Relaxed structures: β-Al0.75In0.25GaO3/β-Al0.5In0.5GaO3 on β-AlIn0.5Ga0.5O3(−201)

Each layer is strained to the substrate's lattice, and an alloy is one ordered cell. In a superlattice, the layers' middles were held while the interfaces relaxed.

A superlattice of the two layers (Al15Ga24In9O72), relaxed in r2SCAN:
120
Lattice="14.9797 0 0 0 3.068 0 5.9983 0 28.2109" pbc="T T T"
In 5.109 0 0.036
Al 9.951 0 0.014
Al 2.241 1.534 0.028
Al 12.609 1.534 0.055
O 13.288 0 0.985
O 10.905 1.534 0.986
O 3.183 0 1.079
O 0.827 1.534 1.239
O 5.898 1.534 1.205
O 8.506 0 1.278
Ga 14.965 0 1.828
Ga 7.599 1.534 1.83
Ga 11.031 1.534 2.837
Ga 3.461 0 2.952
O 10.222 0 3.465
O 2.63 1.534 3.524
O 12.704 1.534 3.541
O 15.305 0 3.693
O 7.433 1.534 3.702
O 5.08 0 3.859
Al 1.262 1.534 4.747
In 8.534 0 4.78
In 13.405 0 4.757
Al 5.719 1.534 4.786
O 1.891 0 5.7
O 14.566 1.534 5.793
O 6.644 0 5.859
O 4.341 1.534 6.027
O 9.234 1.534 5.992
O 11.756 0 6.139
Ga 3.512 0 6.609
Ga 10.891 1.534 6.695
Ga 14.552 1.534 7.639
Ga 6.952 0 7.725
O 13.686 0 8.195
O 6.122 1.534 8.308
O 16.208 1.534 8.342
O 3.819 0 8.475
O 10.877 1.534 8.541
O 8.572 0 8.635
In 12.018 0 9.538
Al 4.74 1.534 9.509
In 16.908 0 9.554
Al 9.201 1.534 9.588
O 5.368 0 10.469
O 10.124 0 10.622
O 3.076 1.534 10.562
O 7.826 1.534 10.795
O 12.702 1.534 10.76
O 15.236 0 10.902
Ga 6.989 0 11.356
Ga 14.365 1.534 11.435
Ga 3.083 1.534 12.405
Ga 10.432 0 12.471
O 17.185 0 12.943
O 4.738 1.534 13.11
O 9.613 1.534 13.066
O 7.317 0 13.215
O 14.343 1.534 13.279
O 12.044 0 13.379
Al 8.221 1.534 14.244
In 5.449 0 14.323
In 15.494 0 14.273
Al 12.674 1.534 14.319
O 8.838 0 15.224
O 6.612 1.534 15.316
O 13.594 0 15.358
O 11.301 1.534 15.547
O 16.208 1.534 15.463
O 3.766 0 15.625
Ga 10.451 0 16.095
Ga 17.871 1.534 16.132
Ga 13.858 0 17.214
Ga 6.717 1.534 17.169
O 5.796 0 17.631
O 12.996 1.534 17.79
O 10.615 0 17.973
O 15.518 0 18.033
O 8.311 1.534 18.042
O 17.869 1.534 17.969
In 4.084 0 18.942
Al 8.98 0 18.973
Al 11.571 1.534 18.956
Al 16.187 1.534 18.969
O 12.231 0 19.927
O 9.923 1.534 19.915
O 17.122 0 19.982
O 4.89 1.534 20.086
O 7.514 0 20.175
O 14.77 1.534 20.159
Ga 13.909 0 20.719
Ga 6.6 1.534 20.674
Ga 17.356 0 21.845
Ga 10.19 1.534 21.767
O 9.326 0 22.311
O 16.493 1.534 22.409
O 6.434 1.534 22.537
O 14.114 0 22.595
O 11.802 1.534 22.649
O 19.017 0 22.657
In 7.592 0 23.586
Al 12.468 0 23.58
Al 15.085 1.534 23.598
Al 19.699 1.534 23.566
O 13.431 1.534 24.55
O 5.655 0 24.621
O 15.748 0 24.562
O 8.408 1.534 24.723
O 11.021 0 24.808
O 18.276 1.534 24.793
Ga 10.115 1.534 25.333
Ga 17.425 0 25.377
Ga 13.677 1.534 26.41
Ga 5.892 0 26.5
O 12.815 0 26.957
O 20 1.534 27.046
O 9.959 1.534 27.197
O 7.558 0 27.32
O 17.609 0 27.258
O 15.283 1.534 27.302
